Relaxed structures: ZrSeS on GaSe

In the stack, the two sheets are strained by up to about 3% to share a cell.

The stack (Ga14S7Se21Zr7), relaxed in r2SCAN+rVV10:
49
Lattice="9.9039 0 0 -4.952 8.5771 0 0 0 25.1945" pbc="T T F"
Se 4.246 0.816 6.998
Se 0.708 2.042 6.999
Se 7.074 3.269 6.998
Se 3.536 4.492 6.998
Se 0 5.718 6.999
Se -3.537 6.943 6.999
Se 2.829 8.169 6.999
Ga 0 0 8.165
Ga 6.368 1.23 8.166
Ga 2.834 2.447 8.166
Ga -0.707 3.677 8.165
Ga 5.655 4.9 8.166
Ga 2.12 6.127 8.165
Ga -1.414 7.35 8.166
Ga 6.366 1.228 10.597
Ga 2.833 2.449 10.596
Ga -0.708 3.674 10.595
Ga 5.658 4.901 10.597
Ga 2.123 6.128 10.595
Ga -1.417 7.353 10.596
Ga -4.952 8.576 10.596
Se -0.003 5.716 11.749
Se 4.244 0.817 11.767
Se 0.714 2.042 11.761
Se 7.075 3.264 11.765
Se 3.538 4.497 11.761
Se -3.539 6.941 11.768
Se 2.827 8.173 11.765
S 5.971 0.988 15.187
S -0.402 2.213 15.191
S 3.138 3.431 15.193
S 6.675 4.669 15.189
S 0.314 5.89 15.204
S 3.851 7.11 15.188
S -2.52 8.34 15.187
Zr 0.31 0.17 16.572
Zr 3.847 1.396 16.574
Zr 7.384 2.62 16.574
Zr 1.018 3.844 16.576
Zr 4.556 5.072 16.574
Zr -1.813 6.297 16.574
Zr 1.724 7.522 16.574
Se 8.091 0.578 18.19
Se 1.724 1.803 18.191
Se 5.262 3.029 18.19
Se -1.106 4.254 18.19
Se 2.434 5.479 18.191
Se 5.97 6.706 18.191
Se -0.397 7.932 18.19
